Relaxed point defects in AlSi29C29N (Cm)

Each is one defect in a periodic cell, named by the atoms that it adds and removes. Nearby atoms may have rearranged, and its site needn't be the most stable one. Unless it was free, the lattice is the bulk crystal's, which may come from another functional.

One interstitial C atom (Al3C88N3Si87, charge -1, atomic moments summing to 0.5 μB), loosely relaxed in r2SCAN:
181
Lattice="0 9.2288 0 13.3233 4.6144 0.0046 -0.0052 0 -15.14" pbc="T T T"
Si 5.312 3.074 -15.136
Si 7.954 4.606 -15.123
Si 10.581 6.126 -15.085
Si 5.326 6.157 -15.133
Si 7.981 7.69 -15.123
Si 5.329 9.219 -15.132
Si 10.574 9.262 -15.083
Si 7.952 10.778 -15.122
Al 13.285 10.8 -15.104
Al 13.289 13.816 -15.106
C 2.645 4.617 -13.25
C 13.282 7.693 -13.289
C 2.646 1.532 -13.248
C 5.309 3.076 -13.239
C 7.972 4.612 -13.228
C 5.315 6.153 -13.236
C 10.627 6.152 -13.217
C 2.648 7.689 -13.245
C 7.975 7.691 -13.228
C 5.316 9.226 -13.235
C 10.625 9.233 -13.215
C 7.971 10.771 -13.226
C 13.292 10.78 -13.153
C 10.652 12.306 -13.244
C 13.292 13.833 -13.154
Si 1.724 3.076 -12.663
Si 4.414 1.537 -12.622
Si 7.078 3.077 -12.605
Si 4.414 4.613 -12.622
Si 9.754 4.61 -12.6
Si 1.748 6.154 -12.617
Si 7.084 6.152 -12.605
Si 12.435 6.169 -12.621
Si 4.416 7.689 -12.617
Si 9.748 7.691 -12.593
Si 1.748 9.224 -12.617
Si 7.084 9.229 -12.605
Si 12.434 9.215 -12.62
Si 9.753 10.773 -12.599
Si 12.428 12.306 -12.566
C 4.432 1.536 -10.724
C 1.761 3.075 -10.734
C 7.093 3.076 -10.711
C 4.431 4.615 -10.724
C 9.758 4.61 -10.705
C 1.767 6.155 -10.712
C 7.095 6.153 -10.709
C 12.417 6.158 -10.704
C 4.428 7.69 -10.716
C 9.755 7.691 -10.703
C 1.768 9.224 -10.713
C 7.096 9.228 -10.709
C 12.416 9.224 -10.703
C 9.758 10.772 -10.703
C 12.409 12.305 -10.675
Si 2.652 1.533 -10.11
Si 5.313 3.076 -10.099
Si 2.651 4.617 -10.11
Si 7.982 4.614 -10.085
Si 13.309 4.617 -10.087
Si 5.315 6.153 -10.094
Si 10.65 6.153 -10.083
Si 2.65 7.69 -10.086
Si 7.983 7.691 -10.082
Si 13.31 7.691 -10.091
Si 5.316 9.227 -10.094
Si 10.65 9.229 -10.082
Si 7.982 10.768 -10.084
Si 13.309 10.764 -10.086
Si 10.647 12.306 -10.064
C 2.669 1.525 -8.218
C 0.001 3.077 -8.191
C 5.324 3.077 -8.204
C 2.668 4.627 -8.217
C 7.985 4.615 -8.189
C 13.314 4.613 -8.183
C 5.326 6.157 -8.197
C 10.646 6.153 -8.186
C 2.653 7.691 -8.184
C 7.989 7.691 -8.186
C 5.326 9.224 -8.198
C 10.647 9.23 -8.184
C 7.985 10.767 -8.188
C 13.314 10.769 -8.181
C 10.648 12.306 -8.168
Si 1.809 3.076 -7.617
Si 7.096 3.077 -7.568
Si 4.44 4.617 -7.578
Si 9.76 4.616 -7.554
Si 1.764 6.149 -7.562
Si 12.426 6.147 -7.569
Si 7.099 6.155 -7.564
Si 4.431 7.691 -7.567
Si 9.765 7.691 -7.556
Si 1.765 9.232 -7.563
Si 7.099 9.227 -7.564
Si 12.427 9.234 -7.564
Si 4.441 10.764 -7.579
Si 9.761 10.767 -7.554
Si 12.431 12.306 -7.543
C 1.86 3.073 -5.767
C 7.104 3.077 -5.674
C 4.46 4.62 -5.687
C 9.763 4.617 -5.659
C 1.762 6.146 -5.657
C 7.106 6.157 -5.668
C 12.424 6.153 -5.674
C 4.435 7.69 -5.671
C 9.768 7.691 -5.654
C 1.764 9.232 -5.657
C 7.108 9.224 -5.668
C 12.426 9.226 -5.664
C 4.463 10.758 -5.689
C 9.763 10.766 -5.658
C 12.431 12.307 -5.63
Si 0.09 3.072 -5.187
Si 2.693 1.532 -5.06
Si 2.688 4.615 -5.061
Si 5.327 3.075 -5.048
Si 7.981 4.615 -5.04
Si 13.31 4.637 -5.001
Si 5.331 6.156 -5.043
Si 10.655 6.154 -5.029
Si 2.654 7.689 -5.036
Si 7.993 7.691 -5.033
Si 5.333 9.222 -5.042
Si 10.652 9.229 -5.026
Si 13.308 10.749 -5.001
Si 7.981 10.768 -5.04
Si 10.646 12.307 -5.029
C 0.499 3.037 -3.463
C 2.775 1.471 -3.178
C 5.32 3.075 -3.15
C 2.751 4.662 -3.178
C 2.641 7.685 -3.152
C 7.949 4.606 -3.144
C 13.281 4.654 -3.068
C 10.565 6.116 -3.134
C 5.347 6.168 -3.149
C 7.989 7.69 -3.137
C 5.355 9.203 -3.149
C 10.549 9.277 -3.133
C 13.274 10.745 -3.071
C 7.943 10.781 -3.144
C 10.622 12.309 -3.123
Si 2.037 3.056 -2.555
Si 7.068 3.078 -2.516
Si 4.478 4.639 -2.516
Si 9.699 4.601 -2.514
Si 1.781 6.13 -2.5
Si 7.099 6.162 -2.514
Si 4.43 7.687 -2.518
Si 9.748 7.694 -2.508
Si 1.791 9.241 -2.501
Si 7.103 9.217 -2.513
Si 4.492 10.733 -2.515
Si 9.69 10.791 -2.512
Si 12.393 12.313 -2.497
Si 12.24 6.084 -2.357
C 12.903 7.717 -2.368
Si 12.224 9.329 -2.357
C 1.922 3.065 -0.694
N 12.3 12.309 -0.675
C 7.084 3.077 -0.618
C 4.472 4.626 -0.622
C 9.723 4.604 -0.613
N 12.215 5.996 -0.56
C 1.815 6.144 -0.644
C 7.11 6.156 -0.615
C 4.454 7.688 -0.623
C 9.774 7.693 -0.603
C 1.819 9.226 -0.644
C 7.113 9.224 -0.615
N 12.204 9.397 -0.558
C 4.478 10.749 -0.621
C 9.718 10.786 -0.612
Al 13.276 7.698 -0.303
Si 2.681 1.532 -0.013
Si 2.677 4.609 -0.016
Si 2.663 7.686 -0.012
Si 10.616 12.308 0.004

One interstitial Al atom (Al4C87N3Si87, charge +3), loosely relaxed in r2SCAN:
181
Lattice="0 9.2288 0 13.3233 4.6144 0.0046 -0.0052 0 -15.14" pbc="T T T"
Si 2.681 1.548 -15.128
Si 5.336 3.076 -15.136
Si 2.681 4.603 -15.127
Al 0.934 7.691 -14.132
C 10.679 6.147 -13.278
C 2.668 7.691 -13.251
C 10.679 9.234 -13.278
C 10.654 12.306 -13.259
C 2.682 1.557 -13.23
C -0.004 3.077 -13.204
C 5.342 3.077 -13.241
C 2.681 4.596 -13.23
C 7.997 4.617 -13.247
C 0.009 6.194 -13.246
C 5.333 6.153 -13.246
C 8.003 7.691 -13.248
C 0.009 9.188 -13.246
C 5.333 9.23 -13.245
C 7.997 10.766 -13.247
Si 4.464 1.548 -12.6
Si 1.772 3.076 -12.594
Si 7.114 3.077 -12.608
Si 4.464 4.606 -12.6
Si 9.761 4.622 -12.616
Si 7.114 6.155 -12.608
Si 12.438 6.163 -12.605
Si 4.477 7.691 -12.605
Si 9.78 7.691 -12.621
Si 7.114 9.228 -12.608
Si 12.438 9.218 -12.605
Si 9.762 10.76 -12.616
Si 1.831 6.064 -12.518
Si 1.831 9.318 -12.518
Si 12.348 12.306 -12.511
C 1.784 3.076 -10.701
C 7.111 3.076 -10.719
C 4.446 4.614 -10.71
C 9.775 4.615 -10.725
C 1.782 6.148 -10.676
C 12.439 6.141 -10.715
C 7.109 6.154 -10.72
C 4.439 7.691 -10.721
C 9.782 7.691 -10.73
C 1.782 9.233 -10.676
C 7.109 9.228 -10.72
C 12.439 9.24 -10.715
C 4.446 10.768 -10.71
C 9.775 10.767 -10.725
C 12.427 12.305 -10.668
Si 2.68 1.552 -10.056
Si 0.004 3.076 -10.085
Si 5.338 3.076 -10.081
Si 2.68 4.601 -10.056
Si 7.993 4.615 -10.09
Si 13.318 4.62 -10.055
Si 5.335 6.15 -10.084
Si 10.659 6.15 -10.086
Si 2.679 7.691 -10.058
Si 7.998 7.691 -10.094
Si 5.335 9.231 -10.084
Si 10.659 9.231 -10.086
Si 7.993 10.767 -10.09
Si 13.318 10.761 -10.055
Si 10.641 12.305 -10.064
C -0.002 0.001 -8.175
C 2.664 1.54 -8.172
C -0.004 3.077 -8.186
C 5.328 3.077 -8.191
C 2.664 4.615 -8.172
C 7.992 4.614 -8.199
C -0.002 6.153 -8.175
C 5.327 6.154 -8.194
C 10.658 6.152 -8.192
C 2.663 7.692 -8.174
C 7.994 7.691 -8.202
C 5.327 9.229 -8.193
C 10.658 9.23 -8.192
C 7.992 10.768 -8.198
C 10.654 12.305 -8.179
Si 4.445 1.54 -7.561
Si 1.774 3.077 -7.553
Si 7.104 3.076 -7.57
Si 4.445 4.614 -7.561
Si 9.762 4.616 -7.568
Si 7.106 6.153 -7.575
Si 12.43 6.154 -7.558
Si 4.446 7.691 -7.562
Si 9.764 7.691 -7.576
Si 7.106 9.229 -7.575
Si 12.43 9.228 -7.558
Si 9.762 10.766 -7.568
Si 12.431 12.306 -7.551
Si 1.775 6.152 -7.55
Si 1.775 9.231 -7.55
C 4.437 1.539 -5.667
C 1.772 3.076 -5.653
C 7.1 3.076 -5.673
C 4.437 4.614 -5.667
C 9.763 4.613 -5.672
C 7.104 6.152 -5.679
C 12.428 6.153 -5.651
C 4.441 7.691 -5.667
C 9.761 7.691 -5.68
C 7.104 9.23 -5.679
C 12.428 9.229 -5.651
C 9.763 10.768 -5.672
C 1.768 6.153 -5.648
C 1.768 9.229 -5.648
C 12.431 12.305 -5.641
Si -0.001 3.076 -5.05
Si 7.984 4.613 -5.056
Si 5.332 6.147 -5.057
Si 10.638 6.154 -5.065
Si 7.981 7.691 -5.061
Si 5.332 9.235 -5.057
Si 10.638 9.228 -5.065
Si 7.984 10.768 -5.056
Si 10.644 12.305 -5.056
Si 2.667 1.537 -5.04
Si 5.326 3.077 -5.046
Si 2.667 4.616 -5.04
Si 13.317 4.617 -5.035
Si 2.669 7.691 -5.048
Si 13.317 10.765 -5.035
C 7.984 4.612 -3.155
C 5.334 6.144 -3.16
C 10.628 6.156 -3.163
C 7.976 7.691 -3.16
C 5.334 9.239 -3.16
C 10.628 9.227 -3.163
C 7.984 10.77 -3.155
C 2.66 1.534 -3.138
C 5.322 3.077 -3.145
C 2.66 4.62 -3.137
C 13.304 4.623 -3.077
C 2.673 7.691 -3.145
C 13.315 7.692 -3.124
C 13.304 10.761 -3.078
C 10.64 12.306 -3.146
Si 12.376 6.184 -2.582
Si 4.482 7.691 -2.57
Si 12.376 9.2 -2.582
Si 12.392 12.306 -2.557
Si 1.794 3.077 -2.513
Si 7.097 3.077 -2.529
Si 4.445 4.615 -2.523
Si 9.746 4.615 -2.543
Si 7.104 6.149 -2.534
Si 1.795 6.161 -2.524
Si 9.733 7.691 -2.548
Si 1.796 9.222 -2.524
Si 7.104 9.233 -2.533
Si 4.445 10.767 -2.523
Si 9.746 10.767 -2.543
N 12.273 6.23 -0.744
C 4.58 7.69 -0.668
N 12.273 9.152 -0.744
N 12.348 12.306 -0.681
C 1.825 3.076 -0.647
C 7.117 3.077 -0.629
C 4.457 4.621 -0.621
C 9.789 4.612 -0.64
C 7.135 6.141 -0.633
C 1.82 6.201 -0.605
C 9.747 7.692 -0.646
C 1.821 9.18 -0.605
C 7.135 9.24 -0.632
C 4.457 10.76 -0.621
C 9.789 10.771 -0.64
Al 13.199 4.769 -0.21
Al 13.2 10.612 -0.209
Si 2.885 7.691 -0.147
Si 7.998 4.608 0.002
Si 5.381 6.127 0.001
Si 10.599 6.17 -0.022
Si 7.981 7.691 0
Al 13.3 7.691 -0.025
Si 10.599 9.212 -0.023
Si 5.381 9.255 0.002
Si 7.998 10.774 0.002
Si 10.629 12.306 -0.004

One interstitial Al atom (Al4C87N3Si87, charge +2, atomic moments summing to 0.4 μB), loosely relaxed in r2SCAN:
181
Lattice="0 9.2288 0 13.3233 4.6144 0.0046 -0.0052 0 -15.14" pbc="T T T"
Al 0.932 7.693 -13.993
C 10.684 6.149 -13.274
C 10.684 9.234 -13.274
C 10.65 12.306 -13.27
C 2.689 1.563 -13.239
C -0.003 3.077 -13.197
C 5.348 3.077 -13.243
C 2.689 4.591 -13.238
C 7.998 4.618 -13.248
C 0 6.168 -13.203
C 5.334 6.154 -13.246
C 2.679 7.691 -13.235
C 8.005 7.691 -13.249
C 0.001 9.216 -13.203
C 5.334 9.229 -13.246
C 7.998 10.765 -13.248
Si 4.465 1.549 -12.607
Si 1.774 3.077 -12.601
Si 7.117 3.077 -12.613
Si 4.465 4.604 -12.606
Si 9.765 4.624 -12.622
Si 7.114 6.155 -12.613
Si 12.442 6.169 -12.588
Si 4.474 7.691 -12.607
Si 9.783 7.691 -12.624
Si 7.114 9.227 -12.613
Si 12.442 9.213 -12.588
Si 9.765 10.759 -12.622
Si 1.831 6.041 -12.505
Si 1.833 9.341 -12.505
Si 12.337 12.306 -12.499
C 1.782 3.076 -10.701
C 7.112 3.076 -10.722
C 4.445 4.613 -10.712
C 9.774 4.615 -10.726
C 1.782 6.145 -10.666
C 12.432 6.149 -10.697
C 7.108 6.154 -10.722
C 4.44 7.691 -10.719
C 9.777 7.69 -10.729
C 1.783 9.236 -10.666
C 7.108 9.228 -10.722
C 12.432 9.231 -10.696
C 4.445 10.768 -10.713
C 9.775 10.766 -10.725
C 12.42 12.305 -10.657
Si 2.679 1.554 -10.055
Si 0 3.076 -10.075
Si 5.339 3.076 -10.086
Si 2.679 4.598 -10.054
Si 7.993 4.616 -10.094
Si 13.314 4.623 -10.052
Si 5.334 6.15 -10.086
Si 10.656 6.154 -10.082
Si 2.678 7.691 -10.059
Si 7.996 7.691 -10.096
Si 5.335 9.231 -10.087
Si 10.656 9.227 -10.082
Si 7.993 10.766 -10.094
Si 13.314 10.758 -10.052
Si 10.637 12.305 -10.062
C -0.004 0.001 -8.173
C 2.664 1.542 -8.173
C -0.003 3.077 -8.179
C 5.328 3.077 -8.195
C 2.665 4.612 -8.172
C 7.99 4.615 -8.201
C -0.004 6.153 -8.173
C 5.327 6.154 -8.195
C 10.655 6.153 -8.189
C 2.663 7.692 -8.175
C 7.992 7.691 -8.203
C 5.327 9.229 -8.196
C 10.654 9.229 -8.188
C 7.99 10.767 -8.201
C 10.649 12.305 -8.178
Si 4.445 1.54 -7.563
Si 1.773 3.077 -7.55
Si 7.103 3.076 -7.573
Si 4.445 4.613 -7.563
Si 9.759 4.618 -7.568
Si 1.774 6.152 -7.552
Si 7.104 6.154 -7.575
Si 12.429 6.155 -7.553
Si 4.445 7.691 -7.562
Si 9.762 7.691 -7.571
Si 1.774 9.231 -7.551
Si 7.104 9.228 -7.575
Si 12.429 9.228 -7.554
Si 9.759 10.764 -7.567
Si 12.428 12.306 -7.551
C 4.44 1.539 -5.673
C 1.769 3.076 -5.658
C 7.1 3.076 -5.678
C 4.44 4.613 -5.672
C 9.759 4.617 -5.676
C 1.769 6.153 -5.655
C 7.101 6.153 -5.68
C 12.427 6.154 -5.651
C 4.441 7.691 -5.67
C 9.761 7.691 -5.676
C 1.768 9.229 -5.655
C 7.101 9.229 -5.681
C 12.427 9.228 -5.651
C 9.759 10.764 -5.676
C 12.428 12.305 -5.647
Si 7.981 4.615 -5.056
Si 5.329 6.148 -5.054
Si 10.64 6.154 -5.059
Si 7.982 7.691 -5.057
Si 5.329 9.233 -5.054
Si 10.64 9.228 -5.059
Si 7.981 10.767 -5.056
Si 10.637 12.305 -5.067
Si 2.667 1.539 -5.046
Si -0.003 3.077 -5.041
Si 5.326 3.076 -5.047
Si 2.667 4.613 -5.046
Si 13.316 4.617 -5.034
Si 2.667 7.691 -5.048
Si 13.317 10.765 -5.034
C 2.666 1.541 -3.158
C 2.665 4.613 -3.158
C 7.981 4.615 -3.158
C 5.332 6.146 -3.16
C 10.634 6.155 -3.16
C 2.671 7.691 -3.153
C 7.98 7.691 -3.158
C 5.332 9.236 -3.16
C 10.634 9.227 -3.16
C 7.981 10.767 -3.158
C 10.621 12.306 -3.174
C 5.326 3.077 -3.15
C 13.305 4.619 -3.094
C 13.313 7.692 -3.117
C 13.305 10.766 -3.094
Si 12.386 6.173 -2.562
Si 4.473 7.691 -2.561
Si 12.387 9.211 -2.562
Si 12.37 12.307 -2.573
Si 4.445 1.54 -2.523
Si 1.799 3.077 -2.517
Si 7.099 3.077 -2.53
Si 4.445 4.613 -2.523
Si 9.743 4.615 -2.546
Si 1.802 6.149 -2.528
Si 7.102 6.151 -2.531
Si 9.742 7.691 -2.542
Si 1.801 9.233 -2.528
Si 7.101 9.231 -2.531
Si 9.744 10.767 -2.546
N 12.255 12.308 -0.759
C 1.834 3.075 -0.654
N 12.297 6.194 -0.731
C 4.556 7.689 -0.663
N 12.298 9.191 -0.731
C 7.126 3.077 -0.631
C 4.474 4.613 -0.623
C 9.774 4.621 -0.644
C 7.131 6.148 -0.632
C 1.855 6.155 -0.644
C 9.765 7.692 -0.641
C 1.853 9.224 -0.643
C 7.131 9.235 -0.632
C 4.473 10.766 -0.623
C 9.775 10.762 -0.643
Al 13.23 4.683 -0.184
Si 2.828 7.689 -0.164
Al 13.231 10.702 -0.182
Si 2.692 1.549 -0.01
Si 5.352 3.076 0
Si 2.693 4.602 -0.01
Si 7.996 4.614 -0.002
Si 5.372 6.134 -0.004
Si 10.622 6.162 -0.025
Si 7.991 7.691 -0.002
Al 13.309 7.692 -0.025
Si 5.371 9.247 -0.004
Si 10.623 9.221 -0.024
Si 7.996 10.768 -0.002
Si 10.613 12.306 -0.031

One interstitial Si atom (Al3C87N3Si88, charge +4), loosely relaxed in r2SCAN:
181
Lattice="0 9.2288 0 13.3233 4.6144 0.0046 -0.0052 0 -15.14" pbc="T T T"
Si 2.686 1.556 -15.126
Si 5.336 3.076 -15.136
Si 2.685 4.595 -15.127
Si 0.969 7.694 -13.988
C 10.688 6.141 -13.284
C 0.041 6.247 -13.25
C 8.009 7.691 -13.251
C 10.687 9.24 -13.284
C 10.655 12.306 -13.267
C 2.687 1.561 -13.228
C 0.006 3.077 -13.213
C 5.344 3.077 -13.241
C 2.686 4.594 -13.229
C 7.997 4.617 -13.249
C 5.331 6.154 -13.247
C 2.638 7.691 -13.246
C 0.041 9.137 -13.25
C 5.331 9.23 -13.247
C 7.997 10.766 -13.25
Si 4.474 1.551 -12.594
Si 1.778 3.077 -12.587
Si 7.117 3.077 -12.607
Si 4.474 4.603 -12.594
Si 9.759 4.622 -12.616
Si 7.12 6.156 -12.607
Si 12.432 6.179 -12.612
Si 4.503 7.692 -12.601
Si 9.784 7.691 -12.623
Si 7.12 9.227 -12.608
Si 12.431 9.203 -12.612
Si 9.759 10.76 -12.616
Si 1.855 6.039 -12.484
Si 1.857 9.344 -12.483
Si 12.323 12.306 -12.486
C 1.788 3.077 -10.699
C 7.112 3.076 -10.72
C 4.448 4.613 -10.708
C 9.776 4.614 -10.727
C 1.785 6.147 -10.662
C 12.447 6.136 -10.727
C 7.11 6.155 -10.722
C 4.435 7.691 -10.724
C 9.787 7.691 -10.734
C 1.785 9.235 -10.662
C 7.11 9.227 -10.722
C 12.447 9.246 -10.728
C 4.448 10.769 -10.708
C 9.776 10.767 -10.727
C 12.425 12.305 -10.659
Si 0.011 3.077 -10.086
Si 5.343 3.077 -10.076
Si 7.992 4.616 -10.089
Si 5.339 6.149 -10.081
Si 10.658 6.149 -10.089
Si 8 7.691 -10.093
Si 5.339 9.234 -10.081
Si 10.658 9.232 -10.089
Si 7.992 10.766 -10.089
Si 10.633 12.305 -10.058
Si -0.005 0.005 -10.05
Si 2.688 1.558 -10.044
Si 2.688 4.596 -10.044
Si -0.005 6.147 -10.05
Si 2.684 7.691 -10.047
C -0.002 0.001 -8.173
C 2.664 1.541 -8.167
C -0.004 3.077 -8.19
C 5.328 3.077 -8.189
C 2.665 4.613 -8.167
C 7.992 4.615 -8.2
C -0.002 6.153 -8.173
C 5.327 6.155 -8.193
C 10.66 6.151 -8.197
C 2.664 7.692 -8.171
C 7.995 7.691 -8.204
C 5.327 9.228 -8.194
C 10.66 9.23 -8.197
C 7.992 10.767 -8.2
C 10.652 12.305 -8.178
Si 7.105 3.076 -7.569
Si 4.447 4.614 -7.557
Si 9.76 4.617 -7.569
Si 7.106 6.154 -7.574
Si 12.428 6.155 -7.557
Si 4.449 7.691 -7.558
Si 9.765 7.691 -7.578
Si 7.106 9.228 -7.574
Si 12.428 9.227 -7.557
Si 4.447 10.768 -7.557
Si 9.76 10.764 -7.569
Si 1.773 3.077 -7.548
Si 1.775 6.152 -7.548
Si 1.775 9.232 -7.547
Si 12.427 12.306 -7.549
C 4.436 1.539 -5.664
C 7.099 3.076 -5.674
C 4.436 4.614 -5.664
C 9.76 4.616 -5.675
C 7.101 6.152 -5.68
C 12.426 6.154 -5.651
C 4.44 7.691 -5.665
C 9.761 7.691 -5.681
C 7.101 9.23 -5.68
C 12.427 9.228 -5.651
C 9.76 10.766 -5.676
C 1.768 3.077 -5.649
C 1.766 6.153 -5.648
C 1.766 9.229 -5.648
C 12.426 12.306 -5.642
Si 7.981 4.614 -5.058
Si 5.331 6.148 -5.055
Si 10.636 6.154 -5.066
Si 2.669 7.691 -5.054
Si 7.98 7.691 -5.062
Si 5.331 9.234 -5.055
Si 10.636 9.228 -5.066
Si 7.981 10.767 -5.058
Si 10.635 12.305 -5.064
Si 2.665 1.537 -5.042
Si 5.326 3.077 -5.045
Si 2.665 4.617 -5.042
Si 13.314 4.618 -5.041
Si 13.318 7.691 -5.043
Si 13.314 10.765 -5.041
C 7.979 4.613 -3.157
C 5.33 6.145 -3.157
C 10.627 6.155 -3.162
C 7.976 7.691 -3.16
C 5.33 9.238 -3.157
C 10.627 9.227 -3.162
C 7.979 10.769 -3.157
C 10.626 12.306 -3.158
C 2.657 1.534 -3.134
C 5.318 3.077 -3.144
C 2.657 4.619 -3.134
C 13.298 4.621 -3.081
C 2.671 7.691 -3.147
C 13.312 7.692 -3.117
C 13.298 10.763 -3.082
Si 12.374 6.181 -2.58
Si 4.48 7.691 -2.571
Si 9.733 7.691 -2.55
Si 12.374 9.203 -2.58
Si 12.372 12.306 -2.582
Si 1.792 3.077 -2.512
Si 7.094 3.076 -2.531
Si 4.445 4.616 -2.523
Si 9.738 4.616 -2.548
Si 7.103 6.15 -2.535
Si 1.788 6.163 -2.546
Si 1.788 9.219 -2.546
Si 7.103 9.232 -2.535
Si 4.445 10.766 -2.523
Si 9.738 10.766 -2.548
N 12.288 6.207 -0.732
C 4.564 7.69 -0.66
N 12.289 9.175 -0.732
N 12.306 12.305 -0.717
C 1.828 3.075 -0.644
C 7.113 3.076 -0.63
C 4.456 4.623 -0.619
C 9.779 4.614 -0.643
C 7.131 6.145 -0.633
C 1.828 6.195 -0.61
C 9.757 7.691 -0.647
C 1.827 9.183 -0.608
C 7.131 9.236 -0.633
C 4.455 10.758 -0.619
C 9.779 10.768 -0.643
Al 13.207 4.705 -0.252
Si 2.853 7.689 -0.183
Al 13.209 10.677 -0.248
Si 7.992 4.61 -0.002
Si 5.378 6.129 -0.002
Si 10.605 6.164 -0.03
Si 7.985 7.691 -0.004
Al 13.302 7.691 -0.039
Si 10.605 9.218 -0.031
Si 5.378 9.251 -0.002
Si 7.992 10.771 -0.002
Si 10.61 12.306 -0.019

One interstitial Si atom (Al3C87N3Si88, charge +3, atomic moments summing to 0.5 μB), loosely relaxed in r2SCAN:
181
Lattice="0 9.2288 0 13.3233 4.6144 0.0046 -0.0052 0 -15.14" pbc="T T T"
Si 0.903 7.691 -13.873
C 10.685 6.143 -13.277
C 8.005 7.691 -13.251
C 10.685 9.239 -13.277
C 10.645 12.306 -13.269
C 2.687 1.562 -13.243
C 0.001 3.077 -13.207
C 5.346 3.077 -13.245
C 2.686 4.592 -13.242
C 7.992 4.62 -13.25
C 0.016 6.204 -13.2
C 5.323 6.156 -13.25
C 2.622 7.691 -13.238
C 0.016 9.177 -13.2
C 5.324 9.227 -13.25
C 7.993 10.763 -13.25
Si 4.468 1.552 -12.605
Si 1.776 3.076 -12.599
Si 7.115 3.077 -12.612
Si 4.468 4.602 -12.605
Si 9.754 4.626 -12.619
Si 7.111 6.158 -12.613
Si 12.431 6.179 -12.593
Si 4.481 7.691 -12.607
Si 9.781 7.691 -12.624
Si 7.111 9.225 -12.612
Si 12.431 9.202 -12.593
Si 9.755 10.756 -12.619
Si 1.848 6.021 -12.479
Si 1.849 9.361 -12.479
Si 12.296 12.305 -12.462
C 4.444 1.54 -10.714
C 1.784 3.076 -10.702
C 7.111 3.076 -10.723
C 4.444 4.613 -10.714
C 9.773 4.615 -10.725
C 1.783 6.144 -10.657
C 12.437 6.144 -10.709
C 7.106 6.154 -10.724
C 4.432 7.691 -10.726
C 9.78 7.691 -10.732
C 1.783 9.238 -10.657
C 7.106 9.227 -10.724
C 12.437 9.237 -10.709
C 9.773 10.767 -10.725
C 12.417 12.305 -10.642
Si 0.005 3.076 -10.077
Si 5.341 3.076 -10.084
Si 7.99 4.616 -10.092
Si 5.334 6.149 -10.086
Si 10.654 6.152 -10.082
Si 7.996 7.691 -10.095
Si 5.335 9.233 -10.086
Si 10.654 9.229 -10.082
Si 7.99 10.766 -10.091
Si 2.685 1.559 -10.045
Si 2.685 4.594 -10.045
Si 13.314 4.625 -10.041
Si 2.681 7.691 -10.048
Si 13.313 10.756 -10.041
Si 10.626 12.305 -10.048
C -0.004 0.002 -8.17
C 2.665 1.542 -8.169
C -0.004 3.077 -8.185
C 5.329 3.077 -8.196
C 2.665 4.612 -8.169
C 7.991 4.616 -8.201
C -0.004 6.152 -8.17
C 5.327 6.155 -8.198
C 10.657 6.153 -8.191
C 2.663 7.692 -8.173
C 7.993 7.691 -8.204
C 5.327 9.228 -8.198
C 10.656 9.229 -8.191
C 7.991 10.766 -8.201
C 10.647 12.305 -8.171
Si 7.104 3.076 -7.571
Si 4.448 4.614 -7.561
Si 9.758 4.619 -7.564
Si 7.104 6.154 -7.574
Si 12.428 6.156 -7.552
Si 4.447 7.691 -7.562
Si 9.762 7.691 -7.571
Si 7.104 9.228 -7.574
Si 12.428 9.226 -7.552
Si 4.448 10.769 -7.561
Si 9.758 10.762 -7.564
Si 1.772 3.077 -7.549
Si 1.775 6.151 -7.548
Si 1.775 9.232 -7.548
Si 12.427 12.306 -7.546
C 4.442 1.539 -5.673
C 1.769 3.076 -5.659
C 7.102 3.076 -5.677
C 4.442 4.614 -5.673
C 9.761 4.617 -5.673
C 1.77 6.152 -5.654
C 7.102 6.153 -5.68
C 12.428 6.155 -5.651
C 4.443 7.691 -5.672
C 9.762 7.691 -5.676
C 1.77 9.23 -5.654
C 7.102 9.229 -5.68
C 12.428 9.227 -5.651
C 9.761 10.764 -5.673
C 12.428 12.305 -5.645
Si 2.671 1.541 -5.05
Si 2.67 4.612 -5.05
Si 7.982 4.615 -5.055
Si 5.33 6.149 -5.054
Si 10.641 6.154 -5.059
Si 2.671 7.691 -5.054
Si 7.983 7.691 -5.057
Si 5.33 9.232 -5.054
Si 10.641 9.227 -5.059
Si 7.982 10.767 -5.055
Si 10.637 12.305 -5.063
Si -0.002 3.076 -5.042
Si 5.329 3.076 -5.049
Si 13.317 4.618 -5.038
Si 13.317 10.764 -5.037
C 2.669 1.543 -3.162
C 5.328 3.077 -3.152
C 2.669 4.611 -3.162
C 7.982 4.615 -3.157
C 5.332 6.148 -3.158
C 10.635 6.155 -3.157
C 2.671 7.691 -3.16
C 7.981 7.691 -3.157
C 5.332 9.235 -3.158
C 10.636 9.227 -3.157
C 7.982 10.767 -3.156
C 10.626 12.306 -3.167
C 13.306 4.62 -3.096
C 13.315 7.692 -3.113
C 13.306 10.764 -3.096
Si 1.804 6.147 -2.551
Si 12.388 6.172 -2.565
Si 4.469 7.691 -2.56
Si 1.804 9.236 -2.551
Si 12.388 9.212 -2.565
Si 12.375 12.306 -2.582
Si 4.449 1.541 -2.529
Si 1.801 3.077 -2.522
Si 7.1 3.077 -2.532
Si 4.448 4.613 -2.528
Si 9.744 4.616 -2.547
Si 7.102 6.152 -2.533
Si 9.742 7.691 -2.544
Si 7.102 9.231 -2.533
Si 9.744 10.766 -2.547
C 1.838 3.076 -0.655
C 1.861 6.14 -0.666
N 12.308 6.182 -0.723
C 4.525 7.69 -0.652
C 1.86 9.241 -0.666
N 12.309 9.2 -0.723
N 12.275 12.306 -0.75
C 7.126 3.077 -0.632
C 4.474 4.613 -0.626
C 9.777 4.618 -0.642
C 7.127 6.15 -0.632
C 9.771 7.691 -0.641
C 7.127 9.232 -0.631
C 4.474 10.768 -0.626
C 9.778 10.764 -0.642
Al 13.258 4.659 -0.221
Si 2.775 7.69 -0.187
Al 13.258 10.724 -0.222
Si 2.7 1.554 -0.018
Si 5.354 3.076 -0.005
Si 2.699 4.597 -0.018
Si 7.994 4.615 -0.005
Si 5.363 6.139 -0.01
Si 10.627 6.158 -0.03
Si 7.992 7.691 -0.005
Al 13.312 7.691 -0.04
Si 5.363 9.243 -0.01
Si 10.627 9.224 -0.03
Si 7.994 10.767 -0.005
Si 10.616 12.306 -0.033
